Relaxed point defects in W3Zn2O8 (P63mc)

Each is one defect in a periodic cell, named by the atoms that it adds and removes. Nearby atoms may have rearranged, and its site needn't be the most stable one. Unless it was free, the lattice is the bulk crystal's, which may come from another functional.

One O vacancy (O47W18Zn12, charge +2), loosely relaxed in r2SCAN:
77
Lattice="0 0 9.9696 8.6664 5.0036 0 0 10.0071 0" pbc="T T T"
Zn 0 6.686 0.129
Zn 5.762 6.663 0.129
Zn 2.904 11.666 0.127
O 2.905 3.304 1.339
O 4.311 5.824 1.291
O 7.184 5.839 1.348
O 1.425 5.865 1.341
O 0.001 8.357 1.298
O 1.481 10.842 1.349
O 4.348 10.832 1.3
O 5.763 8.305 1.354
O 7.244 10.869 1.356
O 2.894 8.341 1.456
O 5.782 13.34 1.455
W 0.001 1.622 2.426
W 1.497 4.197 2.428
W 7.19 9.19 2.429
W 4.138 4.282 2.477
W 2.891 6.443 2.478
W 1.249 9.279 2.48
W 4.527 9.29 2.484
W 5.769 11.451 2.482
W 7.421 14.284 2.483
O 1.343 2.561 3.623
O 0.003 4.883 3.625
O 5.747 4.883 3.593
O 4.216 7.537 3.594
O 1.528 7.589 3.594
O 7.325 7.56 3.628
O 2.921 9.89 3.592
O 4.446 12.535 3.593
O 7.136 12.592 3.594
O 0.004 0.15 3.857
O 2.771 4.934 3.862
O 5.918 9.929 3.856
Zn -0.001 6.683 4.494
Zn 5.759 6.658 4.492
Zn 2.897 11.666 4.495
Zn 0.001 3.334 5.236
Zn 2.887 8.334 5.194
Zn 5.778 13.342 5.194
O 0.002 1.664 6.305
O 1.447 4.168 6.307
O 4.319 4.164 6.294
O 7.227 4.179 6.295
O 2.88 6.658 6.295
O 1.443 9.183 6.3
O 4.346 9.168 6.294
O 7.221 9.173 6.306
O 5.789 11.665 6.299
O 5.784 6.672 6.428
O 2.888 11.67 6.43
O 8.664 11.673 6.43
W 1.258 0.737 7.497
W 2.881 3.538 7.491
W 1.618 5.725 7.491
W 4.148 5.727 7.477
W 7.411 5.739 7.494
W 5.788 8.548 7.494
W 0 8.561 7.481
W 4.528 10.725 7.479
W 7.047 10.724 7.497
O 1.523 2.454 8.65
O 0 5.093 8.65
O 5.775 5.119 8.626
O 1.339 7.448 8.628
O 4.433 7.442 8.626
O 7.141 7.456 8.649
O 2.894 10.126 8.628
O 4.233 12.443 8.627
O 7.328 12.45 8.628
O 2.891 5.003 8.918
O 0.001 10.003 8.928
O 5.776 10.007 8.929
Zn 2.888 8.339 9.441
Zn 5.779 13.342 9.441
Zn 8.664 8.338 9.68

One Zn vacancy (O48W18Zn11, charge -1, atomic moments summing to 1 μB), loosely relaxed in r2SCAN:
77
Lattice="0 0 9.9696 8.6664 5.0036 0 0 10.0071 0" pbc="T T T"
Zn 2.877 1.68 0.191
Zn 0.002 6.659 0.189
Zn 5.787 6.679 0.185
O 2.907 3.364 1.312
O 1.476 5.842 1.312
O 4.35 5.849 1.323
O 7.23 5.811 1.292
O 5.756 8.363 1.291
O 1.43 10.813 1.292
O 7.188 10.848 1.291
O 4.318 10.851 1.322
O 8.665 13.329 1.321
O 0.006 3.34 1.421
O 5.774 3.341 1.445
O 2.888 8.337 1.446
W 1.593 4.259 2.524
W 4.156 4.289 2.498
W 2.901 6.462 2.498
W 8.657 6.476 2.505
W 1.251 9.283 2.498
W 4.52 9.288 2.498
W 7.046 9.268 2.503
W 5.774 11.456 2.498
W 7.411 14.284 2.498
O 1.4 2.525 3.489
O 7.266 7.533 3.501
O 8.662 9.961 3.49
O 4.425 2.568 3.639
O 5.781 4.897 3.641
O 1.545 7.555 3.638
O 4.24 7.564 3.639
O 2.883 9.896 3.641
O 7.122 12.563 3.64
O 2.862 4.991 3.935
O 8.663 5.018 3.939
O 5.785 10.001 3.938
Zn 2.839 1.697 4.482
Zn 5.833 6.706 4.483
Zn 8.665 11.619 4.482
Zn 5.777 3.34 5.155
Zn 2.893 8.338 5.155
O 1.464 4.182 6.317
O 4.337 4.173 6.298
O 7.221 4.171 6.313
O 2.892 6.675 6.298
O 1.448 9.171 6.288
O 4.331 9.175 6.313
O 7.214 9.184 6.345
O 5.776 11.681 6.289
O 0.004 1.659 6.356
O 5.773 6.669 6.429
O 2.891 11.666 6.431
O 8.659 11.686 6.43
W 2.877 3.56 7.47
W 1.631 5.717 7.47
W 4.143 5.73 7.486
W 7.41 5.746 7.477
W 0.016 8.558 7.486
W 5.794 8.556 7.476
W 1.261 10.725 7.478
W 4.529 10.747 7.486
W 7.028 10.736 7.477
O 1.563 2.432 8.643
O 5.768 5.122 8.619
O 4.43 7.439 8.618
O 7.114 7.445 8.645
O 1.337 7.472 8.62
O 2.904 10.118 8.613
O 8.665 10.147 8.643
O 4.247 12.437 8.621
O 7.327 12.471 8.612
O 2.888 5.005 8.921
O 8.645 5.022 8.921
O 5.777 9.988 8.922
Zn 0.01 3.343 9.437
Zn 5.779 3.34 9.456
Zn 2.894 8.339 9.456

One W vacancy (O48W17Zn12, charge -2), loosely relaxed in r2SCAN:
77
Lattice="0 0 9.9696 8.6664 5.0036 0 0 10.0071 0" pbc="T T T"
Zn 2.827 1.703 0.221
Zn 0.008 6.651 0.206
Zn 5.8 6.677 0.208
O 2.909 3.343 1.318
O 1.435 5.832 1.319
O 4.325 5.833 1.288
O 7.223 5.851 1.318
O 5.599 8.319 1.321
O 1.447 10.818 1.316
O 7.156 11.001 1.324
O 8.663 13.351 1.288
O 0.156 3.247 1.447
O 5.766 3.345 1.437
O 2.875 8.348 1.437
O 4.281 10.872 1.376
W 4.58 9.223 2.412
W 5.859 11.439 2.414
W 1.59 4.281 2.539
W 4.145 4.296 2.485
W 2.891 6.446 2.506
W 8.643 6.49 2.538
W 1.242 9.271 2.486
W 7.419 14.289 2.507
O 1.436 2.505 3.599
O 5.782 4.888 3.64
O 1.546 7.558 3.643
O 4.252 7.562 3.646
O 2.914 9.845 3.593
O 4.485 12.569 3.595
O 7.134 12.552 3.648
O 5.719 10.04 3.748
O 0.209 4.874 3.756
O 7.437 7.388 3.755
O 2.928 5.016 3.949
O 0.011 9.969 3.948
Zn 5.825 6.699 4.45
Zn 2.947 11.64 4.411
Zn 0 6.616 4.451
Zn 8.581 8.388 5.044
Zn 2.889 8.337 5.113
Zn 5.78 13.343 5.114
O 1.417 4.158 6.312
O 4.331 4.168 6.297
O 7.209 4.181 6.299
O 2.873 6.678 6.299
O 8.663 6.7 6.312
O 1.446 9.177 6.297
O 4.327 9.178 6.295
O 7.203 9.184 6.316
O 5.77 11.678 6.296
O 5.762 6.681 6.441
O 2.892 11.674 6.403
O 8.65 11.684 6.442
W 1.251 0.74 7.47
W 2.874 3.551 7.468
W 1.616 5.723 7.476
W 4.134 5.732 7.477
W 7.405 5.748 7.476
W 5.764 8.559 7.49
W 4.506 10.742 7.48
W 7.025 10.743 7.491
W 8.66 13.569 7.475
O 1.536 2.449 8.604
O 4.227 2.447 8.612
O 5.767 5.125 8.613
O 1.334 7.453 8.614
O 4.411 7.45 8.612
O 7.111 7.46 8.634
O 2.884 10.126 8.612
O 8.651 10.124 8.632
O 7.309 12.468 8.612
O 2.875 4.999 8.911
O 8.663 5.017 8.91
O 5.758 10.018 8.927
Zn 5.765 3.346 9.465
Zn 2.874 8.346 9.465
Zn 8.652 8.348 9.553

One W vacancy (O48W17Zn12, charge -1, atomic moments summing to 0.9 μB), loosely relaxed in r2SCAN:
77
Lattice="0 0 9.9696 8.6664 5.0036 0 0 10.0071 0" pbc="T T T"
Zn 2.818 1.694 0.222
Zn 0.007 6.637 0.191
Zn 5.781 6.676 0.186
O 2.908 3.336 1.319
O 1.435 5.828 1.322
O 4.328 5.823 1.288
O 7.212 5.866 1.327
O 5.601 8.312 1.323
O 7.16 11.001 1.326
O 8.664 13.339 1.3
O 0.161 3.217 1.44
O 5.786 3.354 1.436
O 2.871 8.335 1.434
O 1.457 10.79 1.404
O 4.28 10.874 1.38
W 4.588 9.229 2.411
W 5.861 11.438 2.408
W 1.599 4.288 2.541
W 4.149 4.281 2.481
W 7.416 4.286 2.489
W 2.9 6.434 2.499
W 1.273 9.222 2.487
W 8.584 6.576 2.558
O 1.429 2.501 3.581
O 5.802 4.895 3.616
O 1.537 7.556 3.622
O 4.242 7.56 3.64
O 2.917 9.836 3.591
O 4.494 12.569 3.599
O 7.152 12.576 3.63
O 5.734 10.038 3.742
O 0.203 4.855 3.758
O 7.413 7.372 3.765
O 2.934 5.007 3.946
O 0.1 10.015 3.911
Zn 2.947 11.638 4.415
Zn 5.77 6.677 4.471
Zn 8.657 11.605 4.454
Zn 2.899 8.344 5.13
Zn 8.587 8.414 5.093
Zn 5.773 13.333 5.124
O 1.42 4.158 6.32
O 4.331 4.17 6.294
O 7.214 4.188 6.282
O 2.87 6.678 6.295
O 8.662 6.707 6.305
O 1.447 9.181 6.294
O 4.325 9.183 6.298
O 7.196 9.187 6.317
O 5.769 11.677 6.293
O 2.89 1.67 6.402
O 5.76 6.685 6.438
O 8.649 11.684 6.437
W 1.25 0.743 7.468
W 2.88 3.553 7.474
W 1.617 5.729 7.477
W 4.131 5.732 7.477
W 7.403 5.749 7.471
W 5.76 8.565 7.493
W 4.506 10.746 7.484
W 7.02 10.747 7.493
W 8.657 13.571 7.469
O 1.541 2.444 8.623
O 4.227 2.448 8.614
O 5.769 5.127 8.611
O 1.326 7.454 8.617
O 4.41 7.451 8.61
O 7.106 7.459 8.635
O 2.877 10.134 8.623
O 8.65 10.126 8.635
O 7.31 12.471 8.607
O 2.877 5.003 8.913
O 8.66 5.018 8.908
O 5.757 10.022 8.932
Zn 5.765 3.345 9.455
Zn 2.873 8.344 9.45
Zn 8.647 8.348 9.524

One interstitial O atom (O49W18Zn12, charge -2), loosely relaxed in r2SCAN:
79
Lattice="0 0 9.9696 8.6664 5.0036 0 0 10.0071 0" pbc="T T T"
Zn 0.037 6.746 0.22
Zn 5.741 6.747 0.216
Zn 2.89 11.562 0.36
O 1.021 0.9 1.006
O 4.759 10.906 1.004
O 2.891 3.369 1.293
O 1.474 5.838 1.266
O 4.307 5.837 1.263
O 5.817 3.397 1.441
O 7.087 5.889 1.377
O 0.031 8.404 1.369
O 2.892 8.354 1.395
O 5.749 8.403 1.364
O 8.633 8.399 1.442
O 7.356 10.887 1.375
O 2.891 10.771 2.227
W 1.633 4.307 2.487
W 4.148 4.308 2.485
W 7.423 4.338 2.51
W 2.891 6.5 2.479
W 8.621 6.506 2.473
W 7.021 9.335 2.51
W 1.357 9.439 2.468
W 4.426 9.435 2.467
W 5.821 11.511 2.468
O 1.506 7.551 3.533
O 4.279 7.551 3.528
O 1.336 2.594 3.62
O 4.443 2.596 3.62
O 0.02 4.91 3.649
O 5.762 4.907 3.655
O 7.302 7.632 3.69
O 7.142 12.636 3.684
O 0.063 0.088 3.928
O 2.891 5.041 3.925
O 5.719 10.098 3.926
O 2.891 9.577 3.984
Zn 2.889 11.545 4.317
Zn 0.017 6.703 4.446
Zn 5.761 6.701 4.45
Zn 0.017 3.299 5.127
Zn 5.76 13.306 5.126
Zn 2.886 8.177 5.231
O 1.446 4.126 6.284
O 4.33 4.125 6.284
O 2.889 6.599 6.314
O 8.663 6.63 6.301
O 1.438 9.1 6.345
O 4.339 9.101 6.343
O 7.228 9.129 6.285
O 5.778 11.634 6.301
O 7.214 14.131 6.287
O 0.009 6.628 6.426
O 5.768 6.626 6.427
O 2.887 11.616 6.406
W 2.888 3.484 7.47
W 1.623 5.66 7.491
W 4.154 5.659 7.493
W 7.401 5.682 7.477
W 5.8 8.51 7.477
W 1.252 10.692 7.488
W 4.523 10.693 7.484
W 7.044 10.687 7.477
W 8.644 13.515 7.479
O 1.536 2.41 8.58
O 0.004 5.049 8.591
O 5.772 5.051 8.594
O 1.339 7.398 8.626
O 4.437 7.398 8.623
O 7.123 7.395 8.632
O 2.888 10.104 8.639
O 4.237 12.416 8.583
O 7.32 12.398 8.633
O 2.887 4.925 8.92
O 5.812 9.948 8.903
O 8.63 14.951 8.908
Zn 2.889 8.308 9.436
Zn 0.023 3.275 9.481
Zn 5.752 13.281 9.48

One interstitial O atom (O49W18Zn12, charge -1, atomic moments summing to 1 μB), loosely relaxed in r2SCAN:
79
Lattice="0 0 9.9696 8.6664 5.0036 0 0 10.0071 0" pbc="T T T"
Zn 0.049 6.739 0.203
Zn 5.73 6.744 0.205
Zn 2.889 11.585 0.307
O 1.022 0.922 1.026
O 4.756 10.925 1.027
O 2.89 3.35 1.299
O 1.47 5.825 1.273
O 4.309 5.823 1.27
O 5.823 3.391 1.443
O 7.08 5.887 1.375
O 2.892 8.322 1.387
O 0.03 8.398 1.388
O 5.751 8.403 1.399
O 8.623 8.396 1.444
O 7.364 10.883 1.368
O 2.888 10.695 2.18
W 1.637 4.294 2.489
W 4.144 4.295 2.489
W 7.409 4.34 2.5
W 2.89 6.478 2.473
W 8.614 6.507 2.469
W 7.042 9.346 2.502
W 1.38 9.407 2.471
W 4.387 9.414 2.473
W 5.831 11.514 2.467
O 1.508 7.558 3.528
O 4.273 7.559 3.519
O 1.345 2.572 3.612
O 4.437 2.571 3.612
O 0.011 4.904 3.645
O 5.769 4.903 3.647
O 7.308 7.624 3.667
O 7.141 12.627 3.666
O 0.082 0.057 3.911
O 2.891 5.024 3.927
O 5.697 10.056 3.908
O 2.89 9.597 3.993
Zn 2.888 11.561 4.386
Zn 0.023 6.704 4.456
Zn 5.758 6.704 4.451
Zn 0.02 3.296 5.14
Zn 5.76 13.307 5.138
Zn 2.886 8.196 5.253
O -0.001 1.629 6.298
O 1.447 4.13 6.284
O 4.331 4.129 6.285
O 2.89 6.604 6.307
O 1.439 9.11 6.349
O 4.338 9.11 6.347
O 7.228 9.136 6.281
O 5.777 11.636 6.296
O 7.215 14.139 6.284
O 0.008 6.636 6.424
O 5.77 6.635 6.422
O 2.888 11.623 6.418
W 2.889 3.496 7.474
W 1.626 5.668 7.487
W 4.154 5.667 7.489
W 7.401 5.689 7.477
W 5.804 8.52 7.479
W 1.247 10.699 7.494
W 4.53 10.699 7.49
W 7.043 10.693 7.477
W 8.642 13.524 7.482
O 1.536 2.418 8.588
O 0.005 5.064 8.595
O 5.772 5.065 8.598
O 1.336 7.403 8.625
O 4.442 7.404 8.625
O 7.121 7.402 8.635
O 4.239 12.423 8.591
O 7.322 12.405 8.635
O 2.888 10.117 8.651
O 2.888 4.937 8.921
O 5.815 9.956 8.911
O 8.626 14.96 8.914
Zn 2.889 8.312 9.416
Zn 0.018 3.292 9.469
Zn 5.759 13.298 9.468

One interstitial Zn atom (O48W18Zn13, charge +2), loosely relaxed in r2SCAN:
79
Lattice="0 0 9.9696 8.6664 5.0036 0 0 10.0071 0" pbc="T T T"
Zn 5.732 6.7 0.133
Zn 8.663 11.629 0.135
Zn 2.914 1.686 0.183
O 7.189 5.84 1.212
O 8.646 13.325 1.214
O 1.426 0.835 1.257
O 2.884 3.333 1.314
O 1.429 5.817 1.299
O 4.301 5.865 1.272
O 5.739 8.348 1.301
O 7.222 10.813 1.271
O 4.319 10.853 1.318
O 5.766 3.331 1.373
O 8.655 8.332 1.426
O 2.873 8.356 1.429
W 4.157 4.309 2.439
W 7.361 4.258 2.384
W 8.615 6.453 2.396
W 1.222 9.254 2.396
W 5.803 11.454 2.449
W 1.624 4.277 2.482
W 2.868 6.468 2.47
W 4.517 9.298 2.493
W 7.018 9.277 2.476
O 4.548 2.633 3.589
O 0 4.882 3.612
O 5.797 4.912 3.557
O 7.331 7.546 3.593
O 1.526 7.595 3.597
O 4.225 7.58 3.615
O 7.148 12.582 3.56
O 1.34 2.48 3.66
O 2.799 9.952 3.673
O 8.555 4.959 3.836
O 2.9 5.011 3.901
O 5.785 10.026 3.917
Zn 3.116 1.86 4.441
Zn 5.778 6.671 4.449
Zn 8.664 11.679 4.451
Zn 1.174 10.619 5.006
Zn 2.971 8.252 5.133
Zn 8.639 8.431 5.13
Zn 5.837 13.374 5.142
O 0.038 1.649 6.293
O 4.335 4.149 6.268
O 1.439 4.158 6.279
O 2.889 6.652 6.271
O 1.466 9.177 6.32
O 4.324 9.168 6.28
O 7.214 9.174 6.269
O 5.767 11.684 6.273
O 7.266 14.192 6.29
O 0 6.685 6.409
O 5.794 6.658 6.404
O 2.863 11.655 6.402
W 4.153 5.714 7.446
W 5.777 8.551 7.45
W 7.029 10.735 7.447
W 2.888 3.549 7.459
W 1.631 5.723 7.452
W 7.4 5.733 7.501
W 0 8.534 7.511
W 4.523 10.727 7.458
W 1.274 10.738 7.636
O 1.522 2.458 8.637
O 5.781 5.106 8.578
O 1.362 7.445 8.587
O 4.444 7.432 8.587
O 7.134 7.456 8.577
O 2.896 10.096 8.643
O 8.662 10.134 8.588
O 4.204 12.431 8.604
O 7.315 12.451 8.586
O 2.895 5 8.889
O 5.782 10.004 8.888
O 8.612 4.972 8.966
Zn 5.758 13.33 9.401
Zn 2.913 8.298 9.453
Zn 8.642 8.376 9.45

One interstitial Zn atom (O48W18Zn13, charge +1, atomic moments summing to 0.9 μB), loosely relaxed in r2SCAN:
79
Lattice="0 0 9.9696 8.6664 5.0036 0 0 10.0071 0" pbc="T T T"
Zn 5.734 6.702 0.119
Zn 8.665 11.63 0.122
Zn 2.912 1.685 0.163
O 7.184 5.84 1.209
O 8.641 13.321 1.211
O 1.427 0.834 1.255
O 2.884 3.33 1.312
O 1.424 5.818 1.302
O 4.3 5.865 1.273
O 5.739 8.345 1.307
O 7.22 10.812 1.275
O 4.318 10.852 1.318
O 5.754 3.33 1.371
O 2.875 8.349 1.428
O 8.659 8.337 1.424
W 4.148 4.309 2.444
W 7.356 4.256 2.371
W 8.615 6.456 2.386
W 1.222 9.251 2.387
W 5.798 11.459 2.448
W 1.629 4.277 2.485
W 2.867 6.459 2.474
W 4.509 9.294 2.491
W 7.021 9.274 2.475
O 5.791 4.915 3.546
O 1.345 2.485 3.642
O 4.536 2.629 3.594
O 7.328 7.542 3.588
O 1.521 7.591 3.59
O 4.22 7.577 3.619
O 8.665 9.884 3.616
O 7.146 12.577 3.55
O 2.806 9.951 3.655
O 8.542 4.951 3.812
O 2.898 5.01 3.911
O 5.783 10.026 3.913
Zn 3.111 1.844 4.464
Zn 5.78 6.668 4.46
Zn 8.66 11.683 4.464
Zn 1.136 10.606 5.01
Zn 8.648 8.417 5.149
Zn 2.958 8.261 5.152
Zn 5.844 13.38 5.161
O 0.045 1.66 6.244
O 7.297 14.209 6.21
O 1.444 4.168 6.283
O 4.332 4.15 6.27
O 2.894 6.648 6.271
O 1.478 9.176 6.274
O 4.335 9.167 6.28
O 7.214 9.179 6.267
O 5.765 11.68 6.272
O 0.001 6.682 6.413
O 5.792 6.661 6.408
O 2.868 11.659 6.417
W 2.885 3.552 7.472
W 1.634 5.732 7.462
W 4.156 5.713 7.453
W 7.423 5.714 7.502
W 5.786 8.55 7.457
W 4.523 10.721 7.469
W 7.03 10.739 7.452
W 8.66 13.566 7.511
W 1.255 10.727 7.644
O 5.769 5.115 8.593
O 1.359 7.427 8.611
O 4.432 7.44 8.582
O 7.116 7.463 8.604
O 8.661 10.122 8.584
O 4.227 12.443 8.594
O 7.313 12.438 8.598
O 1.553 2.478 8.665
O 2.928 10.109 8.668
O 2.898 5.006 8.899
O 5.788 10.003 8.897
O 8.608 4.97 8.994
Zn 5.771 3.332 9.392
Zn 2.899 8.309 9.44
Zn 8.645 8.358 9.437

One interstitial W atom (O48W19Zn12, charge +4), loosely relaxed in r2SCAN:
79
Lattice="0 0 9.9696 8.6664 5.0036 0 0 10.0071 0" pbc="T T T"
Zn 5.802 6.669 0.141
Zn 8.644 11.698 0.144
Zn 2.891 11.619 0.192
O 2.883 3.315 1.243
O 4.371 5.833 1.238
O 1.476 5.85 1.235
O 1.396 0.849 1.335
O 5.807 8.354 1.283
O 4.313 10.823 1.328
O 7.214 10.887 1.287
O 0.015 3.32 1.407
O 7.233 5.811 1.373
O 2.953 8.301 1.4
O 5.832 13.333 1.404
O 8.665 13.33 1.363
W 1.642 4.317 2.379
W 4.179 4.265 2.382
W 2.94 6.449 2.436
W 1.332 9.252 2.426
W 7.055 9.326 2.442
W 8.616 6.539 2.518
W 4.565 9.255 2.469
W 5.759 11.47 2.472
W 7.39 14.245 2.553
O 4.467 2.614 3.601
O 0.065 4.871 3.593
O 5.741 4.876 3.561
O 1.633 7.536 3.586
O 4.286 7.545 3.598
O 7.356 7.644 3.602
O 7.148 12.565 3.624
O 1.436 2.466 3.693
O 2.83 9.926 3.674
O 2.904 4.946 3.863
O 5.808 10.008 3.895
O 8.053 5.287 4.147
Zn 0.069 6.673 4.427
Zn 5.84 6.628 4.461
W 1.273 10.671 4.6
Zn 3.072 3.089 4.873
Zn 3.042 8.116 5.129
Zn 8.555 8.537 5.161
Zn 5.878 13.276 5.154
O 1.35 9.245 6.066
O 0.065 1.58 6.155
O 1.471 4.103 6.255
O 4.295 4.084 6.27
O 2.89 6.578 6.295
O 4.293 9.12 6.277
O 7.173 9.156 6.303
O 2.804 11.612 6.32
O 5.751 11.646 6.28
O 7.207 14.142 6.325
O 5.772 6.628 6.413
O 8.662 11.643 6.391
W 0.004 8.496 7.45
W 4.485 10.695 7.431
W 1.607 5.673 7.463
W 4.158 5.663 7.477
W 7.389 5.717 7.456
W 5.732 8.522 7.463
W 1.257 10.716 7.547
W 7.001 10.719 7.463
W 2.862 3.49 7.56
O 1.374 7.441 8.512
O 1.476 2.405 8.626
O 5.802 5.062 8.572
O 4.437 7.378 8.591
O 7.124 7.413 8.56
O 2.849 10.069 8.593
O 8.651 10.115 8.584
O 4.201 12.396 8.625
O 7.345 12.448 8.585
O 2.877 4.985 8.925
O 5.727 9.989 8.889
O 8.633 14.944 8.904
Zn 2.91 8.276 9.423
Zn 8.612 8.353 9.431
Zn 5.779 13.29 9.425

One interstitial W atom (O48W19Zn12, charge +5, atomic moments summing to 0.9 μB), loosely relaxed in r2SCAN:
79
Lattice="0 0 9.9696 8.6664 5.0036 0 0 10.0071 0" pbc="T T T"
Zn 5.795 6.695 0.138
Zn 8.639 11.671 0.138
Zn 2.907 11.633 0.194
O 2.889 3.349 1.237
O 4.339 5.877 1.234
O 1.452 5.866 1.254
O 5.789 8.34 1.307
O 1.448 10.831 1.345
O 4.337 10.837 1.312
O 7.221 10.849 1.298
O 8.661 13.347 1.349
O 0.027 3.282 1.434
O 7.255 5.838 1.357
O 2.863 8.378 1.432
O 5.839 13.374 1.384
W 1.64 4.319 2.395
W 4.169 4.298 2.375
W 2.913 6.476 2.437
W 0.025 1.503 2.516
W 1.311 9.25 2.508
W 4.542 9.285 2.482
W 7.046 9.293 2.459
W 5.77 11.461 2.471
W 7.343 14.245 2.469
O 5.795 4.914 3.53
O 4.491 2.658 3.59
O 0.045 4.861 3.598
O 7.383 7.549 3.63
O 1.564 7.58 3.615
O 4.237 7.557 3.606
O 2.887 9.935 3.646
O 7.147 12.574 3.584
O 1.459 2.532 3.667
O 2.911 4.994 3.863
O 5.809 10.012 3.903
O 8.456 14.881 3.976
Zn 0.016 6.639 4.451
Zn 5.782 6.669 4.456
W 1.4 10.755 4.739
Zn 3.09 3.181 4.853
Zn 5.888 13.263 5.15
Zn 3.018 8.127 5.164
Zn 8.541 8.505 5.161
O 0.043 1.568 6.146
O 1.399 9.222 6.14
O 1.462 4.107 6.247
O 2.749 11.593 6.234
O 4.292 4.089 6.269
O 2.875 6.574 6.299
O 4.298 9.12 6.269
O 7.169 9.153 6.307
O 5.748 11.643 6.279
O 7.217 14.146 6.31
O 5.76 6.624 6.406
O 8.65 11.642 6.402
W 4.476 10.689 7.424
W 1.592 5.67 7.466
W 4.145 5.666 7.477
W 7.373 5.719 7.455
W 0.002 8.491 7.458
W 5.723 8.519 7.463
W 6.993 10.715 7.464
W 2.845 3.493 7.556
W 1.241 10.709 7.575
O 1.362 7.435 8.525
O 1.466 2.41 8.623
O 5.793 5.067 8.565
O 4.419 7.381 8.594
O 7.118 7.414 8.556
O 2.842 10.073 8.598
O 8.638 10.107 8.589
O 4.185 12.395 8.611
O 7.338 12.442 8.586
O 2.865 4.976 8.922
O 5.71 9.991 8.884
O 8.598 14.94 8.913
Zn 2.894 8.281 9.44
Zn 8.605 8.348 9.449
Zn 5.764 13.289 9.386

One interstitial W atom (O48W19Zn12, charge +3, atomic moments summing to 0.9 μB), loosely relaxed in r2SCAN:
79
Lattice="0 0 9.9696 8.6664 5.0036 0 0 10.0071 0" pbc="T T T"
Zn 5.804 6.67 0.154
Zn 2.889 11.618 0.198
Zn 8.653 11.692 0.151
O 2.887 3.32 1.232
O 1.477 5.842 1.242
O 4.366 5.826 1.231
O 1.4 0.854 1.331
O 5.801 8.353 1.287
O 4.324 10.819 1.307
O 7.214 10.88 1.281
O 8.661 13.331 1.337
O 0.014 3.327 1.411
O 7.223 5.82 1.378
O 2.957 8.284 1.399
O 5.827 13.323 1.398
W 1.646 4.3 2.393
W 4.181 4.26 2.383
W 2.942 6.439 2.443
W 1.323 9.255 2.43
W 7.048 9.323 2.445
W 8.624 6.531 2.527
W 4.547 9.263 2.48
W 5.759 11.463 2.467
W 7.407 14.241 2.544
O 4.46 2.598 3.589
O 0.057 4.89 3.586
O 5.729 4.856 3.568
O 1.633 7.521 3.585
O 4.297 7.522 3.594
O 7.348 7.656 3.608
O 2.877 9.885 3.644
O 7.144 12.557 3.626
O 1.434 2.526 3.678
O 2.914 4.936 3.872
O 5.803 10.012 3.9
O 8.019 5.307 4.137
Zn 0.067 6.679 4.424
Zn 5.851 6.612 4.452
W 1.255 10.662 4.609
Zn 3.064 3.054 4.858
Zn 3.029 8.147 5.108
Zn 8.568 8.517 5.137
Zn 5.88 13.286 5.133
O 1.365 9.218 6.124
O 0.049 1.603 6.199
O 1.47 4.111 6.254
O 4.29 4.084 6.265
O 2.892 6.593 6.288
O 4.299 9.124 6.275
O 7.185 9.158 6.294
O 2.806 11.619 6.337
O 5.752 11.653 6.277
O 7.2 14.142 6.337
O 5.777 6.628 6.413
O 8.664 11.651 6.392
W 4.488 10.698 7.429
W 1.611 5.682 7.456
W 4.156 5.67 7.469
W 7.391 5.716 7.468
W 0.002 8.504 7.462
W 5.74 8.524 7.455
W 7.007 10.722 7.456
W 2.86 3.494 7.553
W 1.25 10.715 7.552
O 1.371 7.439 8.525
O 1.478 2.414 8.629
O 5.791 5.067 8.577
O 4.438 7.386 8.584
O 7.122 7.418 8.567
O 2.855 10.072 8.597
O 8.654 10.114 8.578
O 4.202 12.402 8.617
O 7.339 12.438 8.587
O 2.877 4.994 8.918
O 5.735 9.99 8.881
O 8.631 14.949 8.921
Zn 2.912 8.278 9.431
Zn 8.613 8.357 9.443
Zn 5.779 13.291 9.427

O in place of one Zn atom (O49W18Zn11, charge -2), loosely relaxed in r2SCAN:
78
Lattice="0 0 9.9696 8.6664 5.0036 0 0 10.0071 0" pbc="T T T"
Zn 2.901 1.688 0.173
Zn 0.004 6.624 0.208
Zn 5.822 6.711 0.212
O 1.456 10.772 1.246
O 2.908 3.359 1.28
O 1.526 5.839 1.257
O 4.383 5.847 1.336
O 7.274 5.753 1.255
O 0.014 8.289 1.325
O 5.753 8.41 1.287
O 4.326 10.856 1.313
O 2.909 8.333 1.446
O 7.224 10.822 1.357
O 5.793 13.332 1.445
O 8.658 8.328 1.461
W 0.075 1.42 2.462
W 1.613 4.285 2.513
W 4.147 4.263 2.484
W 2.905 6.452 2.488
W 1.28 9.252 2.496
W 4.522 9.306 2.507
W 5.767 11.453 2.505
W 7.432 14.253 2.487
W 7.045 9.259 2.594
O 6.961 7.191 3.228
O 0.083 5.085 3.449
O 1.42 2.504 3.468
O 4.418 2.557 3.638
O 5.779 4.835 3.646
O 1.563 7.562 3.644
O 2.878 9.907 3.641
O 4.213 7.581 3.666
O 7.123 12.564 3.661
O 2.901 5.004 3.934
O 0.022 10.003 3.92
O 5.731 10.061 3.968
O 7.534 8.138 4.221
Zn 2.837 1.704 4.5
Zn 0.013 6.658 4.516
Zn 5.599 6.554 4.569
Zn 2.895 8.358 5.177
Zn 5.788 13.333 5.17
O 0.018 1.653 6.339
O 1.477 4.199 6.328
O 4.35 4.194 6.31
O 7.234 4.177 6.318
O 2.913 6.684 6.315
O 1.455 9.18 6.309
O 4.354 9.184 6.311
O 5.788 11.695 6.318
O 2.902 1.679 6.438
O 7.248 9.221 6.387
O 0.011 6.692 6.454
O 5.789 6.683 6.463
W 1.258 0.741 7.49
W 2.889 3.576 7.481
W 1.649 5.729 7.489
W 4.166 5.745 7.521
W 7.441 5.745 7.494
W 0.016 8.564 7.511
W 5.805 8.586 7.499
W 4.53 10.747 7.503
W 7.04 10.752 7.509
O 5.779 5.128 8.64
O 1.359 7.473 8.63
O 4.441 7.453 8.642
O 2.918 10.129 8.631
O 4.253 12.458 8.629
O 1.565 2.453 8.651
O 0.016 5.149 8.669
O 7.125 7.453 8.667
O 7.344 12.484 8.656
O 2.902 5.01 8.939
O 0.02 10.016 8.941
O 5.779 10.033 8.948
Zn 0.013 3.352 9.468
Zn 5.786 3.354 9.465
Zn 2.902 8.35 9.465
